Relaxed crystal structures

LiBiO2 (Ibam), relaxed in r2SCAN+D4:
{"group": "Ibam", "cell": {"a": 5.307, "b": 18.227, "c": 4.662}, "sites": [["Li", "8g", 0, 0.2488, 0.25], ["Bi", "8j", 0.2425, 0.0905, 0], ["O", "8j", 0.1532, 0.9157, 0], ["O", "8j", 0.2461, 0.7023, 0]]}

YBi2O4I (P4/mmm), relaxed in r2SCAN+D4:
{"group": "P4/mmm", "cell": {"a": 3.901, "c": 9.609}, "sites": [["Y", "1a", 0, 0, 0], ["Bi", "2h", 0.5, 0.5, 0.256], ["O", "4i", 0, 0.5, 0.1425], ["I", "1b", 0, 0, 0.5]]}

Bi2O2S (Pnnm), relaxed in r2SCAN+D4:
{"group": "Pnnm", "cell": {"a": 3.881, "b": 11.915, "c": 3.834}, "sites": [["Bi", "4g", 0.0914, 0.3563, 0], ["O", "4g", 0.5632, 0.251, 0], ["S", "2a", 0, 0, 0]]}

Bi2O2ICl (P4mm), relaxed in r2SCAN+D4:
{"group": "P4mm", "cell": {"a": 3.936, "c": 8.456}, "sites": [["O", "2c", 0.5, 0, 0], ["Bi", "1a", 0, 0, 0.1464], ["I", "1b", 0.5, 0.5, 0.3672], ["Bi", "1b", 0.5, 0.5, 0.8534], ["Cl", "1a", 0, 0, 0.6956]]}

LiBiOS (P4/nmm), relaxed in r2SCAN+rVV10:
{"group": "P4/nmm", "origin": 2, "cell": {"a": 3.942, "c": 9.256}, "sites": [["Li", "2a", 0.75, 0.25, 0], ["O", "2c", 0.25, 0.25, 0.0773], ["Bi", "2c", 0.25, 0.25, 0.2987], ["S", "2c", 0.25, 0.25, 0.6762]]}

LiBiOS (P4/nmm), relaxed in r2SCAN+D4:
{"group": "P4/nmm", "origin": 2, "cell": {"a": 3.941, "c": 9.298}, "sites": [["Li", "2a", 0.75, 0.25, 0], ["O", "2c", 0.25, 0.25, 0.0774], ["Bi", "2c", 0.25, 0.25, 0.2977], ["S", "2c", 0.25, 0.25, 0.6765]]}

Bi(OH)S (P21), relaxed in r2SCAN+D4:
{"group": "P2_1", "cell": {"a": 4.351, "b": 3.836, "c": 7.583, "beta": 86.61}, "sites": [["Bi", "2a", 0.4385, 0.26, 0.2439], ["S", "2a", 0.7828, 0.7649, 0.3609], ["O", "2a", 0.2542, -0.2209, 0.0028], ["H", "2a", -0.0775, 0.4319, 0.0104]]}

Bi3O2S2Cl (I4mm), relaxed in r2SCAN+D4:
{"group": "I4mm", "cell": {"a": 3.919, "c": 21.815}, "sites": [["O", "4b", 0, 0.5, 0], ["Bi", "2a", 0, 0, 0.061], ["Bi", "2a", 0, 0, 0.446], ["Bi", "2a", 0, 0, 0.7356], ["S", "2a", 0, 0, 0.6184], ["S", "2a", 0, 0, 0.2482], ["Cl", "2a", 0, 0, 0.8778]]}

LiBiO2 (P21/m), relaxed in r2SCAN+rVV10:
{"group": "P2_1/m", "cell": {"a": 3.586, "b": 3.439, "c": 9.036, "beta": 86.16}, "sites": [["Li", "2e", 0.7489, 0.25, 0.0042], ["O", "2e", 0.232, 0.25, 0.0958], ["Bi", "2e", 0.2165, 0.25, 0.3209], ["O", "2e", 0.6018, 0.75, 0.3252]]}

LiBiO2 (P21/m), relaxed in r2SCAN+D4:
{"group": "P2_1/m", "cell": {"a": 3.598, "b": 3.44, "c": 9.076, "beta": 86.43}, "sites": [["Li", "2e", 0.7489, 0.25, 0.0044], ["O", "2e", 0.2331, 0.25, 0.0952], ["Bi", "2e", 0.22, 0.25, 0.3192], ["O", "2e", 0.6019, 0.75, 0.3242]]}

Li2BiO2(OH) (Pm), relaxed in r2SCAN+D4:
{"group": "Pm", "cell": {"a": 3.558, "b": 3.456, "c": 6.613, "beta": 89.41}, "sites": [["Li", "1a", 0.75, 0, 0.003], ["Li", "1b", 0.2494, 0.5, 0.9956], ["O", "1a", 0.2447, 0, 0.1323], ["Bi", "1a", 0.2729, 0, 0.4372], ["O", "1b", 0.6664, 0.5, 0.4348], ["O", "1b", 0.753, 0.5, 0.8727], ["H", "1b", 0.7392, 0.5, 0.7268]]}

Li2BiO2(OH) (P21/m), relaxed in r2SCAN+D4:
{"group": "P2_1/m", "cell": {"a": 3.57, "b": 3.456, "c": 13.219, "beta": 87.44}, "sites": [["Li", "2e", 0.7234, 0.25, 0.1583], ["Li", "2e", 0.2245, 0.75, 0.154], ["O", "2e", 0.2111, 0.25, 0.222], ["Bi", "2e", 0.2089, 0.25, 0.3756], ["O", "2e", 0.5935, 0.75, 0.3786], ["O", "2e", 0.7342, 0.75, 0.0934], ["H", "2e", 0.7464, 0.75, 0.0207]]}

BiSbO2I2 (P4mm), relaxed in r2SCAN+rVV10:
{"group": "P4mm", "cell": {"a": 3.935, "c": 9.209}, "sites": [["O", "2c", 0.5, 0, 0], ["Bi", "1a", 0, 0, 0.1363], ["I", "1b", 0.5, 0.5, 0.3366], ["Sb", "1b", 0.5, 0.5, 0.8756], ["I", "1a", 0, 0, 0.6767]]}

LiBiO2 (Pnma), relaxed in r2SCAN+D4:
{"group": "Pnma", "cell": {"a": 18.105, "b": 3.439, "c": 3.6}, "sites": [["Li", "4c", 0.2478, 0.25, 0.6718], ["O", "4c", 0.2024, 0.25, 0.1696], ["Bi", "4c", 0.0903, 0.25, 0.1916], ["O", "4c", 0.0878, 0.75, 0.574]]}
